Relaxed structures from a DFT study of an O vacancy near the interface of HfO2/SiO2 on Si(001)

They can include metastable forms and reference structures, such as a clean host or a free molecule. Learned potentials proposed many of the starting structures, and made any amorphous part.

A periodic cell (H4Hf33O129Si122, charge -2), relaxed in HSE06:
288
Lattice="10.8885 0 0 0 10.8885 0 1.0762 -0.3654 37.9438" pbc="T T T"
O 2.862 2.713 0.166
O 8.324 8.101 0.215
Si 4.039 3.836 0.306
Si 9.47 9.251 0.277
Si 1.605 1.715 0.441
Si 2.012 7.043 0.383
Si 7.205 6.964 0.512
Si 4.11 9.379 0.454
Si 7.512 1.783 0.594
Si 9.177 3.555 0.647
Si 2.83 0.04 1.643
Si 0.247 8.131 1.555
Si 8.488 -0.001 1.727
Si 5.675 2.765 1.675
Si 3.029 5.449 1.727
Si 8.303 5.373 1.816
Si 5.639 8.179 1.766
Si 0.107 2.742 1.873
Si 4.273 1.367 2.999
Si 9.786 6.78 3.009
Si 1.527 9.516 3.015
Si 1.563 4.145 3.083
Si 4.341 6.787 3.143
Si 7.039 9.558 3.065
Si 9.784 1.273 3.209
Si 6.921 4.093 3.176
Si 5.631 0.012 4.391
Si 2.927 2.727 4.385
Si 8.347 2.69 4.436
Si 0.212 5.474 4.445
Si 8.407 8.149 4.376
Si 2.91 8.175 4.388
Si 5.638 5.453 4.545
Si 0.256 10.817 4.504
Si 1.605 1.357 5.792
Si 6.981 1.351 5.784
Si 4.247 4.065 5.811
Si 9.728 4.074 5.773
Si 1.566 6.832 5.783
Si 7.057 6.822 5.809
Si 4.281 9.527 5.764
Si 9.735 9.478 5.803
Si 8.359 -0.018 7.101
Si 0.208 2.712 7.118
Si 5.634 2.712 7.129
Si 2.904 5.458 7.124
Si 5.657 8.176 7.126
Si 2.949 0.002 7.151
Si 8.39 5.431 7.152
Si 0.204 8.14 7.157
Si 9.71 1.347 8.461
Si 4.309 1.364 8.514
Si 1.553 4.1 8.476
Si 6.995 4.065 8.485
Si 4.287 6.796 8.478
Si 9.739 6.789 8.525
Si 1.568 9.512 8.488
Si 7.023 9.532 8.488
Si 5.688 0.007 9.843
Si 11.049 -0.036 9.8
Si 8.343 2.69 9.827
Si 2.945 2.771 9.808
Si 5.639 5.429 9.832
Si 2.948 8.164 9.833
Si 8.36 8.16 9.848
Si 11.09 5.423 9.861
Si 1.552 1.366 11.043
Si 4.308 4.089 11.243
Si 9.677 4.066 11.172
Si 1.579 6.803 11.189
Si 6.98 6.797 11.19
Si 4.35 9.517 11.173
Si 9.697 9.522 11.234
Si 7.02 1.343 11.259
Si 2.959 0.071 12.358
Si 11.053 2.637 12.4
Si 8.326 5.441 12.533
Si 11.099 8.156 12.536
Si 5.666 2.714 12.619
Si 2.958 5.499 12.572
Si 5.673 8.161 12.592
Si 8.322 -0.057 12.658
Si 1.523 4.024 13.679
Si 1.659 9.592 13.701
Si 4.265 1.298 13.89
Si 9.77 1.309 13.894
Si 9.717 6.798 13.885
Si 7 4.106 13.991
Si 4.245 6.907 14.013
Si 6.996 9.458 14.11
Si 2.612 2.498 15.036
Si 10.916 5.163 15.023
Si 0.547 0.166 15.115
Si 8.708 2.951 15.155
Si 3.271 8.767 15.173
Si 5.087 10.382 15.181
Si 5.84 5.752 15.277
Si 8.231 7.827 15.417
O 1.552 1.371 15.559
O 9.823 4.069 15.628
O 7.05 6.749 15.728
H 0.805 5.791 16.113
O 3.036 3.282 16.395
O 8.16 2.189 16.496
O 11.193 10.237 16.519
H 5.364 -0.08 16.582
O 2.492 8.661 16.648
O 5.105 5.393 16.688
O 8.907 8.085 16.901
Si 1.282 9.364 17.495
Si 2.567 3.372 17.94
O 6.465 3.556 17.873
Si 7.847 2.723 17.992
O 1.054 3.991 18.044
O 10.024 5.919 17.968
Si 5.3 4.65 18.1
Si 9.782 7.511 18.152
O 11.224 8.241 18.17
O 9.211 3.483 18.469
O 2.618 1.909 18.596
O 3.813 4.201 18.599
Si 10.49 4.503 18.625
O 1.948 10.268 18.657
O 7.43 1.521 18.964
O 5.924 5.581 19.266
Si 2.025 0.745 19.533
O 9.006 7.774 19.578
O 11.397 1.216 19.898
O 6.579 10.14 20.044
O 10.721 4.741 20.19
Si 7.455 0.613 20.292
O 9.041 0.292 20.491
Si 6.396 5.253 20.782
O 2.884 0.565 20.875
Si 10.334 1.033 21.076
O 7.842 4.607 21.051
Si 9.215 8.025 21.172
O 5.324 4.217 21.447
Hf 5.975 8.884 21.415
O 6.388 6.735 21.458
O 10.421 8.951 21.505
O 6.982 1.314 21.654
Hf 9.726 4.491 21.821
O 3.273 5.753 21.753
O 10.024 2.44 21.894
O 4.127 8.259 21.858
O 9.339 6.619 22.032
O 7.892 8.614 22.018
O 2.971 3.116 22.224
O 1.551 7.68 22.191
Si 3.96 4.373 22.257
O 10.945 0.268 22.364
Si 3.026 7.206 22.401
O 5.242 10.434 22.617
Hf 3.171 0.984 22.804
O 11.299 4.8 23.142
Hf 0.663 9.229 23.126
Hf 7.607 6.697 23.288
O 2.528 9.942 23.332
Hf 6.556 0.957 23.573
O 1.581 1.817 23.691
O 6.47 5.123 23.819
O 3.894 4.589 23.914
O 8.855 4.888 23.887
Hf 10.435 1.552 23.969
O 8.427 1.988 24.035
O 5.894 7.703 23.965
O 3.374 7.244 24.07
Hf 1.873 3.812 24.178
Hf 4.428 9.269 24.172
Hf 10.434 6.016 24.733
O 11.442 7.827 24.667
O 8.734 7.449 24.779
O 10.652 10.616 24.75
Hf 7.446 3.617 24.922
O 6.197 10.168 24.91
O 3.751 0.387 24.99
Hf 5.066 6.008 24.997
O 11.025 3.093 25.261
O 1.394 5.501 25.451
Hf 4.591 2.285 25.623
O 6.601 1.629 25.652
O 2.715 3.01 25.903
O 5.597 4.093 25.963
Hf 2.151 7.344 26.015
O 3.71 8.822 26.06
O 6.677 6.355 26.34
O 3.76 6.075 26.515
O 8.617 9.779 26.519
O 9.794 6.009 26.606
Hf 6.831 -0.206 26.749
Hf 8.302 7.616 26.781
Hf 10.531 10.439 26.787
O 1.457 0.798 26.854
O 7.952 3.749 26.89
O 1.277 9.142 26.874
Hf 3.05 10.548 26.9
O 9.936 1.473 27.038
Hf 0.946 2.737 27.156
O 4.688 0.925 27.341
O 6.527 8.839 27.583
Hf 6.518 4.927 27.86
O 9.984 7.953 28.019
O 1.936 6.918 28.07
O 7.265 1.124 28.248
O 10.38 3.931 28.205
Hf 8.846 2.523 28.336
O 2.236 3.821 28.326
O 4.902 3.727 28.492
Hf 3.397 5.495 28.489
O 8.035 6.187 28.534
Hf 9.963 5.88 28.733
O 5.217 6.432 28.854
O 2.77 9.754 28.852
O 10.622 10.347 28.878
Hf 0.843 8.534 28.967
Hf 5.578 1.898 29.178
O 0.941 1.889 29.364
O 7.29 3.49 29.403
Hf 5.771 8.36 29.387
O 5.381 10.5 29.658
O 3.723 1.528 29.91
O 11.062 6.966 30.117
Hf 2.366 3.004 30.199
O 9.277 1.905 30.251
O 2.898 5.14 30.381
O 7.378 8.237 30.386
Hf 3.586 10.381 30.519
Hf 10.888 0.522 30.568
O 9.545 4.661 30.784
O 4.405 8.503 30.905
O 0.939 9.379 30.881
O 5.857 2.502 31.245
Hf 7.929 3.255 31.37
O 1.943 0.866 31.62
O 1.076 3.71 31.669
Si 7.723 8.431 31.945
Si 10.594 4.51 31.989
O 3.525 3.415 32.063
O 7.084 4.932 32.1
Hf 11.174 7.886 32.129
O 9.185 7.877 32.199
O 9.887 0.112 32.271
O 2.408 7.235 32.27
O 7.473 9.974 32.336
Si 4.837 2.614 32.514
Hf 2.526 5.209 32.455
O 7.837 1.733 32.63
O 11.255 5.834 32.62
O 3.22 9.86 32.718
O 6.528 7.607 32.771
Si 8.424 0.273 32.925
O 4.248 1.145 32.898
Si 2.744 0.492 33.002
O 4.75 5.975 32.955
Hf 4.07 7.977 32.958
O 9.817 3.605 33.118
Si 6.397 5.957 33.103
O 5.432 3.315 33.863
O 11.189 8.719 33.938
O 1.926 0.793 34.327
O 2.46 5.226 34.421
O 7.203 5.852 34.52
O 8.283 0.091 34.551
Si 10.01 3.448 34.77
O 3.436 7.64 34.823
O 11.529 2.89 35.13
O 8.816 2.514 35.286
O 9.641 4.914 35.329
O 9.272 7.461 35.263
O 3.498 2.525 35.359
Si 5.121 2.79 35.39
Si 2.466 6.475 35.441
Si 10.766 8.139 35.371
O 6.22 1.577 35.525
Si 1.969 1.947 35.474
Si 8.491 6.064 35.498
Si 7.832 1.253 35.575
O 11.846 6.995 35.731
O 5.442 3.781 36.645
O 10.809 9.207 36.624
O 1.883 1.241 36.928
O 2.883 5.908 36.908
O 7.857 6.005 36.99
O 8.159 0.791 37.077
H 5.833 9.591 37.189
H 10.726 3.607 37.256
O 4.103 7.887 37.914

A periodic cell (H8Hf66O259Si244, charge +2), relaxed in HSE06:
577
Lattice="10.8885 10.8885 0 -10.8885 10.8885 0 1.0762 -0.3654 37.9438" pbc="T T T"
O -8.029 13.604 0.136
O 2.856 13.602 0.107
O -2.569 8.089 0.194
O -2.562 18.99 0.185
Si -1.432 9.246 0.289
Si -6.858 14.731 0.295
Si 4.032 14.726 0.269
Si -1.421 20.143 0.265
Si 1.603 1.719 0.429
Si 2.007 7.045 0.387
Si -6.784 9.375 0.419
Si 4.106 9.376 0.422
Si 1.603 12.601 0.407
Si 2.007 17.932 0.384
Si -3.689 6.954 0.503
Si -3.677 17.851 0.495
Si -1.711 3.559 0.614
Si -3.381 12.68 0.602
Si 7.509 12.666 0.582
Si -1.709 14.453 0.619
Si 0.247 19.03 1.549
Si 0.245 8.136 1.558
Si -8.053 10.932 1.619
Si 2.833 10.933 1.616
Si 5.671 13.659 1.649
Si 3.028 5.452 1.724
Si -5.254 8.184 1.742
Si 5.64 8.184 1.739
Si -2.408 10.892 1.726
Si 8.488 10.891 1.717
Si -5.218 13.667 1.669
Si 3.034 16.335 1.711
Si -2.574 5.372 1.8
Si 0.111 13.64 1.841
Si -2.571 16.269 1.8
Si 0.105 2.757 1.853
Si -1.102 6.782 2.998
Si -9.356 9.53 2.995
Si 1.531 9.53 2.997
Si -3.858 9.56 3.049
Si 7.036 9.562 3.043
Si -6.618 12.26 2.979
Si 4.272 12.261 2.972
Si -1.098 17.678 2.995
Si -3.966 4.097 3.15
Si 1.559 4.152 3.069
Si -6.543 6.79 3.119
Si 4.347 6.796 3.123
Si 1.565 15.036 3.059
Si -1.1 1.286 3.187
Si -1.096 12.175 3.185
Si -3.961 14.996 3.157
Si -2.538 2.702 4.426
Si 0.215 5.483 4.439
Si -7.973 8.184 4.374
Si -2.482 8.157 4.366
Si 2.917 8.188 4.379
Si -5.258 10.911 4.38
Si 5.634 10.913 4.375
Si -7.96 13.623 4.373
Si -2.534 13.594 4.426
Si 2.933 13.623 4.371
Si 0.22 16.372 4.43
Si -2.479 19.049 4.365
Si -5.241 5.461 4.528
Si -10.626 10.833 4.489
Si 0.262 10.833 4.491
Si -5.241 16.355 4.533
Si -1.157 4.087 5.764
Si 4.253 4.079 5.792
Si -3.83 6.83 5.796
Si 1.57 6.844 5.771
Si -6.603 9.539 5.75
Si -1.151 9.494 5.785
Si 4.289 9.543 5.751
Si -9.281 12.258 5.78
Si -3.903 12.251 5.766
Si 1.61 12.258 5.779
Si 6.984 12.25 5.769
Si -1.152 14.979 5.76
Si 4.255 14.968 5.793
Si -3.827 17.724 5.797
Si 1.572 17.732 5.768
Si -1.148 20.386 5.784
Si 0.215 2.728 7.121
Si 2.913 5.472 7.123
Si -5.226 8.191 7.124
Si 5.666 8.194 7.125
Si -7.934 10.905 7.148
Si -2.524 10.886 7.098
Si 2.958 10.908 7.15
Si 8.37 10.889 7.099
Si -5.248 13.617 7.124
Si 0.218 13.619 7.118
Si 5.643 13.619 7.129
Si 2.916 16.364 7.121
Si -2.493 5.447 7.155
Si 0.209 8.158 7.154
Si -2.49 16.338 7.151
Si 0.213 19.049 7.151
Si -1.17 1.366 8.463
Si -3.886 4.085 8.488
Si 1.562 4.117 8.475
Si -6.592 6.814 8.478
Si -1.143 6.809 8.524
Si 4.297 6.813 8.473
Si -9.315 9.533 8.487
Si -3.862 9.55 8.485
Si 1.575 9.53 8.482
Si 7.035 9.552 8.484
Si -6.572 12.267 8.508
Si -1.17 12.252 8.454
Si 4.319 12.271 8.512
Si -3.888 14.972 8.477
Si 1.565 15.01 8.471
Si -1.138 17.7 8.519
Si 2.956 2.786 9.819
Si -5.237 5.453 9.848
Si 5.651 5.45 9.84
Si -7.933 8.187 9.845
Si 2.957 8.184 9.841
Si 0.172 10.873 9.805
Si 11.061 10.876 9.816
Si -2.54 13.598 9.83
Si 8.354 13.604 9.844
Si 2.958 13.685 9.818
Si 0.215 5.447 9.87
Si -2.523 8.184 9.861
Si 8.376 8.185 9.859
Si -5.194 10.914 9.855
Si 5.706 10.917 9.851
Si 0.219 16.339 9.866
Si 1.566 12.276 11.041
Si 1.565 1.388 11.061
Si -1.198 4.097 11.184
Si 4.318 4.11 11.247
Si -3.904 6.83 11.206
Si 1.59 6.825 11.2
Si 6.995 6.822 11.19
Si -6.534 9.541 11.188
Si -1.182 9.547 11.239
Si 4.369 9.534 11.173
Si 9.712 9.547 11.249
Si -1.2 14.98 11.16
Si 1.59 17.718 11.204
Si -3.86 12.252 11.265
Si 7.031 12.255 11.271
Si 4.317 15.006 11.257
Si 0.183 2.671 12.421
Si -7.922 10.981 12.393
Si 2.986 10.989 12.357
Si 0.173 13.551 12.394
Si 0.222 8.186 12.548
Si -2.542 16.359 12.536
Si -2.546 5.485 12.555
Si 2.971 5.518 12.585
Si -5.209 8.191 12.627
Si 5.695 8.18 12.61
Si -5.209 13.627 12.632
Si 5.681 13.631 12.637
Si 2.97 16.421 12.596
Si 0.226 19.072 12.563
Si -2.555 10.858 12.673
Si 8.337 10.861 12.679
Si 1.536 4.061 13.704
Si -9.224 9.617 13.742
Si 1.685 9.621 13.684
Si 1.527 14.936 13.668
Si -1.156 6.844 13.913
Si -6.608 12.221 13.909
Si -1.101 12.228 13.891
Si 4.283 12.211 13.901
Si 9.787 12.23 13.906
Si -1.157 17.708 13.899
Si -3.877 4.146 13.997
Si 4.271 6.911 14.023
Si -3.863 15.021 13.983
Si -6.644 6.944 14.055
Si -3.881 9.498 14.133
Si 7.011 9.486 14.126
Si 0.042 5.207 15.048
Si 2.619 13.417 15.026
Si 0.047 16.071 15.031
Si 0.555 0.207 15.148
Si 2.625 2.529 15.057
Si 3.291 8.773 15.148
Si 0.575 11.091 15.094
Si -2.161 2.999 15.151
Si -7.602 8.82 15.224
Si -5.779 10.431 15.212
Si 5.099 10.405 15.196
Si -2.16 13.872 15.156
Si -5.027 5.788 15.299
Si 5.877 5.758 15.296
Si 8.243 7.848 15.432
Si -2.646 7.871 15.454
O 1.565 1.408 15.592
O 1.57 12.291 15.589
O -1.054 4.114 15.651
O -1.043 14.979 15.651
O -3.817 6.783 15.753
O 7.065 6.773 15.763
H 0.837 16.695 16.116
H 0.801 5.836 16.152
O 3.053 14.272 16.346
O 3.054 3.315 16.418
O 0.295 10.222 16.464
O -2.743 13.126 16.493
O 8.174 13.124 16.489
O 2.489 8.625 16.607
H 5.366 10.821 16.604
H -5.497 10.861 16.612
O 0.306 21.18 16.562
O 5.187 5.336 16.714
O -8.359 8.762 16.718
O 5.157 16.307 16.725
O -1.961 18.993 16.92
O -2 8.124 16.962
Si 1.28 9.348 17.419
Si 1.285 20.316 17.538
Si 2.567 3.421 17.949
Si 2.61 14.314 17.893
O 6.491 14.449 17.942
Si -2.997 13.606 18.007
Si 7.886 13.636 17.985
O -4.422 14.373 18.034
O -0.816 16.828 17.976
O 1.066 4.068 18.052
O -0.895 5.965 18.063
O 1.095 14.906 18.07
Si -5.566 15.509 18.138
Si 5.336 15.556 18.125
Si -1.068 18.416 18.146
Si -1.099 7.563 18.191
O 0.356 8.256 18.167
O 0.36 19.161 18.194
O -1.651 3.508 18.49
O 2.689 12.814 18.465
O -1.646 14.398 18.466
O 2.563 1.965 18.625
O 3.82 4.221 18.631
Si -0.386 4.536 18.646
O 1.951 10.28 18.556
O 3.842 15.114 18.611
Si -0.367 15.406 18.612
O -9.014 10.331 18.752
O 7.526 12.396 18.933
O -3.25 12.355 18.976
O -4.94 5.59 19.316
O 5.922 5.575 19.315
Si 2.071 11.656 19.367
Si -8.926 11.719 19.577
O -1.834 18.642 19.595
O -1.795 7.897 19.659
O 0.587 12.201 19.814
O 0.462 1.331 20
O -4.158 10.11 20.012
O 6.651 10.138 19.977
O -0.138 4.721 20.229
O -0.181 15.613 20.203
Si -3.268 11.454 20.293
Si 7.461 11.522 20.262
O -1.684 11.138 20.601
O 9.013 11.241 20.668
O 2.955 11.421 20.696
Si -4.463 5.251 20.821
Si -4.549 16.076 20.829
O -8.049 11.571 20.926
O -3.017 4.614 21.121
Si -0.374 11.935 21.058
O -3.1 15.434 21.114
Si -0.571 1.111 21.194
Hf 6.057 8.767 21.228
Si -1.626 18.865 21.183
Si -1.67 8.1 21.255
Hf -4.903 8.859 21.311
O -4.486 6.737 21.5
O 6.321 6.661 21.54
O -5.665 15.069 21.472
O 5.349 15.108 21.499
O -3.789 12.146 21.649
O 6.858 12.261 21.575
O -0.49 19.853 21.585
O 3.305 5.897 21.749
O -0.562 9.064 21.793
Hf -1.2 15.366 21.793
O 3.245 16.621 21.81
Hf -1.126 4.561 21.852
O -6.744 8.249 21.886
O -0.785 13.285 21.939
O 4.189 8.382 22.007
O 7.898 8.502 21.977
O -0.911 2.484 22.084
O -1.545 6.671 22.068
O -3.042 8.641 22.066
O -1.528 17.459 22.052
O 2.96 14.002 22.173
O 1.562 18.596 22.203
O 2.799 3.261 22.276
Si 3.864 4.464 22.265
O 1.595 7.813 22.254
O 0.536 11.254 22.256
Si 3.961 15.246 22.255
O 10.971 11.206 22.448
Si 3.027 18.1 22.41
Si 3.062 7.31 22.472
O -5.529 10.344 22.571
Hf 2.749 11.911 22.585
O 5.826 10.081 22.673
Hf -7.784 11.987 22.828
O 0.351 15.721 23.136
Hf 0.686 20.146 23.149
O 0.426 4.921 23.221
Hf 0.715 9.305 23.249
Hf -3.281 6.789 23.328
O -8.316 10.003 23.305
Hf -3.288 17.566 23.314
O 2.626 10.039 23.506
Hf -4.348 11.818 23.522
Hf 6.594 11.838 23.469
O -6.031 12.896 23.624
O 1.559 1.863 23.797
O 1.499 12.879 23.791
O -4.445 15.963 23.786
O 3.811 4.719 23.915
O -2.001 4.95 23.93
O -4.407 5.223 23.863
O 4.32 11.943 23.913
O 3.917 15.388 23.943
O -2.06 15.813 23.944
Hf -0.493 12.574 24.002
O -2.516 12.988 23.999
Hf -0.465 1.538 24.102
O -5 7.737 24.054
Hf -6.458 9.278 24.142
Hf 4.567 9.316 24.098
O 3.376 18.115 24.075
Hf 1.844 3.879 24.241
O 3.404 7.363 24.151
O 5.946 7.693 24.185
O 6.029 13.573 24.175
Hf 1.811 14.84 24.173
O 8.359 12.743 24.289
O -0.243 10.724 24.712
Hf -0.483 16.949 24.738
O 0.571 18.743 24.68
Hf -0.421 6.108 24.797
O -2.114 7.508 24.816
O 0.59 7.942 24.799
O 10.62 10.571 24.806
O -2.13 18.36 24.787
O -4.656 10.217 24.872
Hf 7.53 14.659 24.923
Hf 5.083 5.974 25.024
Hf -3.417 14.587 25.024
Hf 5.05 16.941 25.025
O 6.17 10.52 25.136
O -7.185 11.253 25.097
O 0.107 3.147 25.324
O 0.051 14.061 25.308
O 1.379 16.424 25.442
O 1.436 5.617 25.536
O -4.315 12.605 25.55
Hf 4.468 13.397 25.511
Hf -6.343 13.086 25.806
O 2.715 3.04 25.948
O 2.65 13.993 25.881
O -5.331 14.925 25.917
O -7.193 8.8 26.035
Hf 2.139 18.246 26.035
Hf 2.23 7.444 26.072
O 3.791 9.2 26.067
O 5.588 15.033 26.065
O 6.82 6.097 26.287
O -4.189 6.384 26.345
O -2.202 9.801 26.522
O 3.738 16.958 26.533
O -1.14 5.972 26.628
O 3.857 6.238 26.586
O -1.081 16.844 26.617
O 8.481 9.755 26.699
Hf -4.015 10.673 26.728
Hf 8.324 7.52 26.797
Hf -2.566 7.65 26.812
Hf 10.43 10.368 26.836
Hf -0.266 10.454 26.793
O 1.429 0.765 26.879
O -3 3.687 26.889
Hf -7.894 10.473 26.944
O 1.641 11.693 26.89
O -2.893 14.563 26.928
O 1.255 20.015 26.907
O 1.382 9.169 27.031
O 4.662 12.047 27.025
O 9.903 12.315 27.021
O -0.861 12.353 27.047
Hf 6.576 10.392 27.057
Hf 0.918 2.68 27.198
Hf 0.951 13.621 27.181
Hf 3.126 10.508 27.42
O -6.157 11.701 27.37
O 6.535 8.438 27.515
O -4.325 8.873 27.583
Hf -4.384 5.034 27.883
Hf -4.357 15.686 27.902
O -0.915 7.905 28.043
O -0.908 18.806 28.02
O 2 6.954 28.138
O 1.911 17.801 28.081
O -0.562 3.87 28.213
O -3.585 11.988 28.2
O 7.124 12.018 28.164
O -0.492 14.782 28.234
Hf 8.825 13.362 28.326
O 2.255 14.683 28.341
O 2.194 3.775 28.351
Hf -1.992 13.346 28.399
O -5.972 14.409 28.356
Hf 3.325 5.424 28.477
O 4.859 14.751 28.517
Hf 3.36 16.421 28.537
O -2.876 6.213 28.569
O -2.867 17.004 28.572
Hf -0.964 5.81 28.775
O -5.691 6.481 28.846
O 5.008 10.079 28.781
Hf -0.93 16.719 28.777
O 5.217 6.191 28.928
O -8.118 9.707 28.896
O -0.318 10.341 28.854
O 10.591 10.318 28.903
Hf 0.821 19.398 29.003
Hf 0.729 8.48 29.07
Hf 5.589 13.045 29.09
O 2.476 9.795 29.225
Hf -5.279 12.687 29.234
Hf 5.746 8.08 29.335
O 0.9 1.856 29.383
Hf -5.103 8.396 29.419
O 0.941 12.736 29.362
O -3.584 14.307 29.419
O 7.273 14.396 29.377
O -5.477 10.502 29.717
O 3.825 12.322 29.77
O -7.175 12.367 29.895
O 0.153 6.841 30.133
O 0.176 17.814 30.121
Hf 2.354 2.934 30.234
O 9.202 12.741 30.224
Hf 2.354 13.839 30.208
O 7.362 8.293 30.312
O -1.617 12.737 30.287
O 2.939 5.067 30.372
O -3.506 8.216 30.414
O 2.883 15.974 30.4
Hf -7.308 10.358 30.565
Hf 3.698 10.386 30.592
Hf -0.027 11.349 30.606
Hf 10.87 11.365 30.605
O -1.356 4.618 30.773
O -1.339 15.516 30.756
O -6.476 8.489 30.91
O 4.587 8.609 30.932
O 0.899 20.244 30.906
O 0.595 9.307 30.962
O -5.055 13.382 31.248
O 5.842 13.362 31.171
Hf -2.966 14.11 31.424
Hf 7.931 14.116 31.395
O 1.986 11.684 31.539
O 1.936 0.838 31.62
O 1.06 3.67 31.662
O 1.066 14.534 31.655
Si 7.707 8.429 31.888
Si -0.311 4.461 31.988
Si -3.194 8.374 31.99
O 3.511 14.212 32.041
Si -0.3 15.352 31.972
O 3.493 3.359 32.086
O -3.846 4.894 32.082
O -3.809 15.8 32.082
O -1.715 18.77 32.132
O 2.423 7.2 32.218
Hf 0.198 7.804 32.226
Hf 0.276 18.731 32.157
O -1.775 7.725 32.27
O 7.433 9.971 32.278
O 9.846 11.015 32.285
O -0.995 11.064 32.34
O 2.405 18.072 32.264
O -3.374 9.922 32.365
Hf 2.518 5.166 32.466
Si 4.842 13.433 32.474
Si -6.066 13.463 32.531
Hf 2.533 16.053 32.488
O -3.117 12.574 32.638
O 7.762 12.593 32.623
O 0.364 16.668 32.611
O 0.362 5.761 32.653
O 6.535 7.577 32.711
O -7.703 9.818 32.715
O 3.162 9.796 32.659
O 4.27 11.91 32.733
O -4.43 7.568 32.774
O 4.753 5.955 32.948
Si 8.374 11.14 32.929
O -6.646 11.975 32.87
Hf -6.831 7.937 32.981
Hf 4.055 7.919 32.995
Si -2.474 11.142 32.972
Si -8.16 11.344 33.018
Si 2.728 11.327 32.968
O 4.71 16.798 32.952
O -1.126 3.548 33.081
Si -4.529 5.909 33.107
Si 6.407 5.94 33.093
O -1.119 14.452 33.076
O 5.431 14.112 33.819
O -5.467 14.176 33.86
O 0.283 19.594 33.929
O 0.261 8.706 33.966
O 1.909 0.765 34.329
O 1.924 11.666 34.274
O 2.465 5.22 34.414
O 2.438 16.076 34.437
O -3.713 5.814 34.509
O 8.222 10.932 34.54
O -3.692 16.735 34.505
O -2.638 10.958 34.584
Si -0.909 14.308 34.747
Si -0.914 3.404 34.754
O 3.405 7.627 34.821
O 3.42 18.485 34.82
O 0.615 2.866 35.085
O 0.616 13.743 35.072
O -1.627 18.339 35.236
O 3.473 2.519 35.328
O -1.282 4.877 35.283
O -1.642 7.429 35.265
O -2.111 13.39 35.261
O 3.484 13.381 35.286
O 8.783 13.352 35.252
O -1.255 15.788 35.273
Si -0.158 8.116 35.406
Si 1.95 12.818 35.441
Si 5.106 13.641 35.373
Si -5.791 13.67 35.398
Si -0.139 19.02 35.373
Si 1.948 1.935 35.468
Si -2.424 6.03 35.495
Si 2.44 6.452 35.46
O 6.188 12.419 35.523
O -4.701 12.45 35.536
Si -2.398 16.939 35.485
Si 2.44 17.332 35.458
Si -3.09 12.132 35.597
Si 7.8 12.097 35.58
O 0.928 6.962 35.716
O 0.935 17.864 35.71
O -0.087 9.197 36.632
O -5.466 14.682 36.628
O 5.426 14.663 36.595
O -0.08 20.096 36.608
O 1.866 1.242 36.92
O 2.865 5.896 36.914
O 1.878 12.114 36.888
O 2.856 16.777 36.919
O -3.043 5.971 36.987
O -3.02 16.872 36.975
H -5.065 9.579 37.148
H 5.821 9.579 37.147
O -2.745 11.685 37.09
O 8.149 11.651 37.073
H -0.17 3.612 37.219
H -0.178 14.497 37.218
O -6.793 7.879 37.886
O 4.094 7.882 37.889
